Relaxed structures: amorphous Zn18Ge5Te77 oxide

A learned potential made each cell by melting and quenching, and DFT then relaxed it at 0 K.

A cell of the glass, with its volume free (Ge2O64Te27Zn6), relaxed in r2SCAN+rVV10:
99
Lattice="11.5822 0 0 0 11.5822 0 0 0 11.5822" pbc="T T T"
O 4.305 2.871 0.008
Zn 10.971 1.915 0.382
O 8.036 5.454 0.478
O 6.985 2.677 0.566
O 7.678 9.605 0.637
O 4.356 0.066 0.695
O 1.034 3.4 0.83
O 0.427 7.261 1.008
O 10.413 9.625 0.995
Te 8.665 3.823 1.283
Te 9.357 6.797 1.323
Te 5.38 2.504 1.516
Te 8.901 10.74 1.488
O 10.257 5.151 1.614
O 4.42 9.09 1.613
O 10.571 2.594 2.21
O 5.368 4.294 2.211
Te 4.268 10.836 2.415
O 4.035 6.598 2.612
Te 5.524 7.704 2.617
O 11.236 11.478 2.59
Te 0.549 3.662 2.675
O 2.683 4.22 2.745
Te 0.452 8.553 2.775
O 2.479 10.826 2.805
O 8.212 6.6 2.913
O 10.432 7.574 2.979
O 1.423 2.038 3.33
O 8.626 9.776 3.448
O 6.852 2.226 3.673
Te 4.11 4.753 3.762
O 1.467 7.264 3.789
Te 0.708 0.379 3.986
O 5.069 8.939 4.055
Te 9.061 1.695 4.216
Te 7.598 5.336 4.261
O 6.158 6.633 4.397
O 4.373 2.766 4.485
O 11.279 9.398 4.531
O 9.279 3.503 4.67
Te 9.432 8.867 4.869
O 10.852 1.313 5.016
O 0.004 5.356 5.117
Te 5.914 1.924 5.274
O 2.81 5.647 5.525
Te 1.198 6.665 5.643
O 8.015 1.223 5.741
O 8.55 5.905 5.732
Te 5.253 8.436 5.95
O 3.027 8.671 6.03
O 7.164 8.962 5.95
Zn 10.094 4.63 6.122
O 6.545 3.552 6.186
O 9.316 10.381 6.168
O 4.951 10.22 6.539
Te 2.846 10.281 7
Te 7.671 10.607 7.176
O 11.231 3.285 7.286
O 0.938 9.805 7.314
Zn 3.351 5.004 7.363
O 10.346 8.219 7.598
Te 11.038 1.363 7.659
O 1.461 5.299 7.784
O 4.455 3.523 7.884
O 4.648 6.433 7.906
Te 6.4 3.867 8.121
O 10.293 5.59 8.057
O 1.218 1.2 8.166
O 8.669 0.305 8.391
O 8.394 3.175 8.358
Te 8.892 7.284 8.466
O 8.011 9.249 8.536
Ge 11.557 9.09 8.567
O 3.324 9.611 8.703
Te 0.119 4.572 8.837
O 6.212 2.213 9.046
O 10.45 1.861 9.429
O 0.683 7.75 9.49
Te 8.439 1.75 9.645
Zn 4.292 2.415 9.597
O 10.904 10.364 9.554
O 3.526 0.597 9.697
Te 4.617 7.008 9.679
Zn 1.716 1.344 10.039
O 2.349 3.266 10.027
O 6.425 7.374 9.96
O 5.84 10.592 9.961
O 9.352 7.571 10.194
O 4.395 5.271 10.399
Zn 7.205 9.194 10.395
Te 4.064 10.545 10.471
O 1.445 5.694 10.629
Te 1.599 7.725 11.177
O 9.514 3.168 11.34
Ge 11.304 10.675 11.279
O 0.676 0.604 11.417
O 1.205 9.623 11.406
O 9.716 0.156 11.541
Te 2.697 4.427 11.505

A cell of the glass, with its volume free (Ge2O64Te27Zn6), relaxed in r2SCAN+rVV10:
99
Lattice="11.5475 0 0 0 11.5475 0 0 0 11.5475" pbc="T T T"
Te 11.136 4.59 0.048
Te 9.255 0.764 0.188
O 4.699 0.664 0.262
Te 0.344 8.133 0.37
O 2.91 4.332 0.483
O 1.275 6.527 0.534
O 10.299 10.238 0.459
O 7.879 11.048 0.541
O 0.353 2.902 0.581
Te 8.739 9.219 0.797
O 5.782 7.902 0.932
Te 2.397 2.598 1.075
O 10.223 7.671 1.131
O 2.946 10.792 1.525
O 1.115 8.887 1.937
Zn 2.33 5.74 2.002
Te 5.779 1.416 2.079
O 4.282 2.637 2.22
O 9.555 4.374 2.171
Te 0.982 10.831 2.243
O 6.819 5.096 2.301
O 4.248 5.788 2.268
O 9.41 0.779 2.389
O 1.762 3.776 2.66
Te 8.509 5.79 2.662
Te 5.352 7.205 2.722
O 8.597 9.491 2.676
O 3.999 8.384 3.124
O 1.202 1.289 3.191
Zn 3.968 10.263 3.157
O 5.356 11.521 3.188
Zn 5.223 4.164 3.262
O 1.191 6.485 3.411
Te 0.254 2.838 3.537
O 11.094 10.291 3.576
O 6.327 2.473 3.705
O 2.106 10.549 3.819
Te 9.374 11.042 3.758
O 8.178 5.777 4.657
O 4.858 5.283 4.838
O 10.607 1.007 4.883
O 10.747 5.808 5.123
O 0.959 3.32 5.242
O 9.505 3.482 5.203
Te 1.062 6.524 5.22
O 0.444 8.266 5.525
O 7.974 1.091 5.601
Te 6.082 1.63 5.616
Te 1.531 10.944 5.731
O 4.08 2.85 5.779
O 2.444 1.021 5.858
Ge 9.503 1.867 5.919
O 8.421 8.881 5.876
O 3.23 10.007 5.979
Te 9.267 5.116 6.122
Te 6.852 7.901 6.075
O 6.497 3.37 6.219
Ge 2.302 2.827 6.325
Zn 10.279 8.578 6.359
Te 4.752 4.543 6.556
O 3.836 7.367 6.731
O 2.734 4.503 6.899
O 5.809 9.354 6.935
Te 3.958 9.012 7.473
O 10.577 10.163 7.459
O 6.25 0.918 7.562
O 10.017 1.928 7.576
O 7.273 7.012 7.641
O 10.18 6.984 7.597
O 10.91 4.457 7.789
O 1.401 2.365 7.901
O 1.574 10.998 7.971
O 4.465 2.736 8.621
Te 0.185 6.348 8.603
O 0.902 8.393 8.704
Te 8.184 10.656 8.657
Te 11.237 2.866 8.801
Te 0.173 10.134 8.942
Zn 2.416 1.045 9.092
O 7.428 3.508 9.094
Zn 8.752 7.215 9.093
O 4.139 0.092 9.244
Te 5.697 1.267 9.316
O 8.809 9.123 9.58
O 6.59 10.803 9.614
O 9.234 0.302 9.758
O 0.668 4.484 9.955
Te 3.831 4.022 10.104
O 10.594 6.601 10.068
O 4.619 6.409 10.232
O 2.797 2.425 10.528
O 7.507 6.557 10.507
Te 5.944 7.612 10.54
O 9.754 3.754 10.564
O 1.944 11.324 10.678
Te 7.518 3.876 10.859
O 5.41 3.608 11.088
Te 3.656 10.755 11.238
O 7.758 2.038 11.545

A cell of the glass, with its volume free (GeO65Te28Zn7), relaxed in r2SCAN+rVV10:
101
Lattice="11.5651 0 0 0 11.5651 0 0 0 11.5651" pbc="T T T"
O 5.001 7.649 0.173
O 0.41 5.236 0.355
Te 6.958 7.825 0.675
Te 1.112 3.574 0.768
O 8.843 8.908 0.766
Ge 3.959 6.406 0.86
Te 1.518 8.792 0.918
O 4.585 10.236 0.917
O 10.36 10.996 0.896
O 8.672 4.222 0.953
O 11.421 8.053 0.959
O 4.685 1.588 1.266
Te 7.677 2.717 1.487
O 2.513 7.226 1.517
Te 10.314 5.303 1.8
O 4.857 5.425 1.925
O 11.211 3.484 2.026
Te 4.049 0.051 2.105
O 6.431 8.375 2.341
Te 9.829 9.503 2.358
O 2.252 4.296 2.457
Zn 10.793 1.464 2.736
O 8.95 2.014 2.703
O 1.404 9.521 2.68
O 0.954 0.777 2.773
O 6.706 3.397 2.917
O 8.437 10.572 2.933
O 0.107 6.005 3.02
Zn 4.806 3.971 3.185
O 9.176 7.63 3.152
O 5.453 11.315 3.318
Zn 6.775 9.842 3.522
O 9.433 4.822 3.575
Te 1.867 5.788 3.639
Te 1.511 11.008 4.081
O 4.4 2.236 4.17
O 10.734 2.362 4.596
O 3.841 7.94 4.611
O 11.174 10.928 4.56
Te 9.138 3.312 4.719
Te 5.862 1.326 4.931
O 4.485 5.111 4.913
Te 9.274 7.094 4.966
O 1.464 4.805 5.186
O 11.081 7.123 5.339
Te 5.499 6.679 5.382
O 1.565 9.319 5.409
Te 1.79 2.65 5.497
O 6.612 9.623 5.451
O 9.254 8.91 5.632
O 1.356 0.763 5.921
O 8.82 11.433 5.963
O 4.857 0.163 6.086
O 9.699 4.381 6.229
Te 3.324 8.826 6.204
Te 10.704 0.206 6.295
O 6.118 2.606 6.395
Zn 0.088 8.528 6.633
Zn 4.816 4.067 6.682
O 6.391 5.429 6.672
O 3.173 2.856 6.766
Te 7.907 9.743 6.763
O 4.529 7.278 6.907
O 0.601 3.168 6.978
Te 11.401 4.993 7.212
O 7.414 7.731 7.2
O 1.982 7.744 7.268
O 11.115 10.284 7.322
Te 4.985 0.375 8.112
O 7.107 0.676 8.135
Te 7.644 2.471 8.057
O 10.761 7.306 8.088
Te 7.575 6.212 8.308
O 5.546 10.142 8.368
O 3.111 11.027 8.37
O 4.157 4.737 8.463
Zn 2.49 3.31 8.575
O 1.577 5.217 8.597
O 10.557 4.416 8.816
Te 2.598 6.801 8.95
O 1.399 1.644 9.1
O 6.247 3.135 9.074
Te 10.648 2.311 9.383
Te 1.563 11.364 9.431
O 6.136 6.27 9.488
O 8.579 7.364 9.716
O 8.721 2.327 9.765
Te 10.515 7.361 9.943
O 10.622 0.338 9.976
O 1.326 7.69 10.002
Te 4.978 4.435 10.121
O 10.577 9.312 10.059
O 3.627 3 10.19
O 5.276 0.152 10.334
Te 4.923 9.854 10.507
Te 9.445 10.651 10.846
O 3.402 5.551 10.952
O 6.706 9.382 11.011
O 2.46 0.038 11.07
Zn 3.896 1.384 11.063
O 11.16 2.762 11.121

A cell of the glass, with its volume free (Ge2O64Te27Zn6), relaxed in r2SCAN+rVV10:
99
Lattice="11.4913 0 0 0 11.4913 0 0 0 11.4913" pbc="T T T"
O 2.499 3.107 0.039
Te 9.486 4.496 0.282
O 6.495 8.046 0.289
O 7.643 3.826 0.354
Te 10.402 8.713 0.367
O 0.331 5.021 0.697
O 2.652 0.611 0.967
Te 6.346 6.285 1.201
O 6.951 10.552 1.17
O 3.294 8.865 1.377
O 11.337 10.116 1.372
Ge 7.647 0.677 1.699
O 9.418 0.884 2.006
O 0.519 1.763 2.004
O 6.331 1.835 2.007
O 7.943 6.326 2.124
O 9.775 4.07 2.181
Te 3.012 7.211 2.215
O 1.022 7.849 2.279
O 5.216 7.033 2.478
O 8.776 8.949 2.45
Te 2.401 1.929 2.599
Zn 11.446 5.205 2.561
Te 1.07 9.714 2.792
O 6.329 4.38 2.986
Te 7.13 9.411 3.189
Te 10.538 1.68 3.331
Zn 8.321 4.689 3.346
O 7.355 11.308 3.449
O 1.535 5.511 3.614
O 2.899 0.514 3.666
Te 5.96 2.685 3.741
O 0.168 0.185 3.888
O 3.154 7.978 3.907
O 10.648 6.387 3.993
Zn 9.53 7.951 4.013
O 3.896 4.865 4.12
O 11.132 9.272 4.104
O 1.475 2.907 4.162
O 7.748 2.506 4.267
Ge 2.314 4.306 4.844
Te 5.426 5.72 4.925
O 7.983 8.92 4.882
O 9.57 0.433 4.961
Te 0.743 6.826 5.062
O 8.392 5.339 5.16
Zn 7.771 0.681 5.269
O 1.556 10.254 5.497
Te 11.051 10.812 5.571
O 5.894 4.049 5.715
Zn 3.577 8.264 5.801
O 10.089 3.141 5.953
O 1.262 5.208 6.045
O 4.237 10.075 5.956
Te 2.925 11.426 6.094
O 3.095 3.237 6.159
O 6.288 1.098 6.302
O 4.44 6.511 6.318
O 0.429 1.046 6.387
O 10.877 7.329 6.431
Te 8.294 4.257 6.657
O 2.138 7.836 7.034
Te 7.027 8.536 7.031
Te 11.414 2.692 7.168
O 7.179 5.799 7.439
O 8.791 8.182 7.467
O 7.266 10.359 7.51
Te 4.034 3.678 7.739
O 9.798 5.118 7.688
Te 5.805 0.31 7.918
O 2.462 11.081 7.959
O 4.542 1.926 8.187
Te 10.276 6.925 8.17
O 10.099 1.992 8.442
Te 2.564 6.761 8.554
O 0.718 6.285 8.748
O 2.518 3.557 8.798
O 6.385 7.946 8.816
Te 1.147 9.837 8.933
O 11.145 11.125 8.918
O 7.06 1.146 9.078
O 7.181 3.786 9.232
Te 6.702 5.97 9.283
O 2.759 8.394 9.523
O 8.343 6.318 10.024
Te 10.453 1.024 10.083
O 0.768 1.666 10.236
O 0.148 8.673 10.451
O 1.962 10.68 10.468
Te 6.703 2.519 10.597
Te 1.375 4.432 10.646
O 5.086 10.288 10.642
Te 2.595 1.232 10.692
O 2.622 5.821 10.686
O 10.145 3 10.92
Te 6.853 9.72 10.875
Zn 3.445 9.403 11.084
O 9.22 9.892 11.105
O 7.852 1.183 11.415

A cell of the glass, with its volume free (Ge2O65Te27Zn7), relaxed in r2SCAN+rVV10:
101
Lattice="11.5582 0 0 0 11.5582 0 0 0 11.5582" pbc="T T T"
O 4.672 4.159 0.261
Te 8.289 6.773 0.279
Te 4.588 6.063 0.468
Te 9.155 10.574 0.736
O 11.019 10.654 1.006
Te 2.522 8.988 1.055
O 2.361 10.841 1.142
Te 5.134 0.019 1.152
O 7.31 7.973 1.237
O 9.494 3.334 1.625
O 1.859 1.809 1.739
Te 11.368 2.15 1.694
O 9.538 6.236 1.733
O 6.932 11.541 1.671
O 2.071 6.288 2.269
O 4.822 9.858 2.283
O 4.527 1.227 2.394
O 0.385 3.799 2.55
O 9.27 11.536 2.49
O 7.335 4.737 2.722
O 1.335 8.871 2.684
Te 2.316 4.184 2.936
Te 9.174 4.733 2.862
Zn 11.414 10.335 2.966
Te 2.416 0.714 3.224
Te 7.941 1.105 3.237
O 5.123 7.31 3.44
O 0.523 0.518 3.477
Te 6.061 8.94 3.451
Te 1.052 7.097 3.65
O 10.08 9.083 3.648
O 4.535 4.459 3.864
O 2.575 2.471 4.128
O 7.217 11.28 4.313
O 9.528 1.585 4.369
O 1.686 5.056 4.491
Te 5.785 5.608 4.671
O 2.265 7.649 4.93
O 5.135 9.578 5.01
Zn 4.353 2.799 5.18
Zn 3.287 9.223 5.304
O 1.741 10.497 5.314
O 4.525 0.842 5.369
Te 9.557 9.353 5.433
O 6.975 1.871 5.575
O 7.975 8.235 5.568
O 8.672 4.105 5.76
Te 6.105 0.155 6.04
Ge 10.189 1.645 5.975
O 5.899 4.06 5.999
O 4.483 6.299 5.95
O 10.809 8.044 5.995
O 11.198 3.087 6.179
O 11.233 0.308 6.4
Te 10.445 4.819 6.546
O 3.261 3.565 6.674
Te 2.92 5.428 6.725
Te 7.428 3.206 6.942
Te 1.423 11.246 6.977
O 8.941 1.693 7.216
O 2.815 9.383 7.318
O 7.029 6.388 7.543
Te 0.659 8.003 7.546
Te 7.248 8.257 7.623
O 5.779 1.35 7.806
O 9.034 9.021 7.753
O 0.325 9.884 7.841
O 0.587 4.921 7.85
O 9.645 4.591 8.211
O 4.961 10.363 8.171
O 3.77 5.399 8.416
Zn 3.841 3.269 8.598
Zn 5.673 5.724 8.79
O 10.961 7.639 8.947
Te 3.762 8.729 8.887
O 1.974 7.823 9.074
O 3.595 1.34 9.166
Te 5.371 0.264 9.319
O 5.677 3.758 9.33
O 7.519 11.369 9.252
Te 11.496 3.94 9.412
Te 8.979 0.958 9.546
O 1.878 3.149 9.485
Ge 9.527 8.598 9.541
O 7.801 8.032 9.564
O 1.032 0.327 9.806
O 8.013 2.551 9.822
O 9.985 10.209 10.162
O 3.443 9.771 10.39
Te 2.139 1.588 10.632
O 0.099 5.3 10.624
O 5.793 6.405 10.625
Zn 1.173 6.856 10.627
Zn 0.363 10.358 10.785
Te 6.46 3.43 11.029
O 3.051 6.447 11.1
O 5.742 1.753 11.348
O 9.723 7.885 11.251
O 0.305 2.476 11.425
O 9.017 0.755 11.514
O 1.035 8.65 11.497

A cell of the glass, with its volume free (Ge2O64Te27Zn6), relaxed in r2SCAN+rVV10:
99
Lattice="11.4717 0 0 0 11.4717 0 0 0 11.4717" pbc="T T T"
O 1.093 5.133 0.094
Te 0.867 0.683 0.212
O 10.454 10.918 0.177
Te 2.941 4.974 0.354
O 11.098 2.191 0.737
O 8.397 1.15 0.918
O 4.364 2.239 0.927
O 7.603 5.818 0.908
O 1.916 9.795 1.032
O 2.986 6.675 1.088
O 5.316 9.091 1.059
O 7.915 9.885 1.078
Zn 4.883 7.224 1.237
Zn 9.473 6.389 1.428
Te 6.363 1.529 1.461
Te 9.246 11.046 1.611
O 6.913 3.251 1.748
O 10.149 4.519 1.78
O 2.604 3.953 2.1
O 5.189 5.299 2.111
Te 1.095 8.698 2.22
Te 2.996 2.11 2.522
Te 6.855 5.37 2.927
O 6.314 7.37 2.87
O 9.465 7.341 3.072
O 0.299 10.264 3.24
O 4.67 1.793 3.291
Te 10.832 3.63 3.305
O 2.562 8.418 3.365
O 9.196 2.786 3.631
Te 6.966 8.984 3.713
O 7.311 0.754 3.95
O 1.992 5.753 4.346
O 2.498 2.814 4.38
Te 3.927 5.074 4.514
O 5.493 9.765 4.514
O 9.975 0.411 4.617
O 10.74 5.029 4.567
O 9.659 9.304 4.734
Zn 5.478 0.675 4.758
O 6.044 5.291 4.761
O 1.127 0.621 4.874
Te 9.938 7.382 4.89
Ge 2.277 7.518 4.942
O 0.416 7.902 4.867
O 4.034 6.912 5.081
Te 11.21 10.489 5.08
Te 8.475 1.52 5.205
O 7.542 7.843 5.178
O 5.882 2.475 5.682
O 3.95 0.044 5.831
Zn 0.871 4.917 5.781
Te 2.031 1.828 5.941
O 2.61 8.995 6.005
O 0.622 3.047 6.267
O 3.726 4.406 6.337
O 7.678 0.124 6.508
Te 6.638 6.654 6.536
O 8.224 5.738 6.642
Te 4.185 9.88 6.691
O 1.836 6.331 6.827
Te 5.208 3.041 7.312
O 9.579 3.262 7.47
O 9.975 8.207 7.46
O 10.483 0.613 7.734
O 6.011 4.694 7.727
O 7.165 8.003 7.923
Zn 8.104 4.323 8.045
Te 0.326 8.069 8.022
Te 3.334 6.202 8.061
O 6.926 2.408 8.184
O 2.988 10.39 8.191
O 5.585 11.417 8.269
Te 7.347 0.489 8.366
Te 10.864 2.323 8.411
O 0.04 6.34 8.89
O 2.495 7.694 9.1
O 2.817 4.871 9.194
Te 8.607 8.04 9.174
O 8.686 9.934 9.237
Zn 10.476 10.774 9.393
O 0.145 9.156 9.515
O 7.856 5.466 9.644
O 4.75 8.932 9.839
O 0.653 0.386 9.885
O 9.609 1.894 9.916
Te 2.956 9.511 9.917
O 10.453 4.288 10.281
Te 4.094 1.642 10.547
Ge 11.289 5.841 10.562
O 7.206 8.126 10.628
Te 6.594 5 10.947
O 5.208 6.236 10.89
O 3.796 11.318 10.91
O 6.128 1.492 10.959
Te 6.236 9.68 11.04
O 2.2 2.084 11.171
Te 9.548 3.056 11.465
O 10.473 7.048 11.461
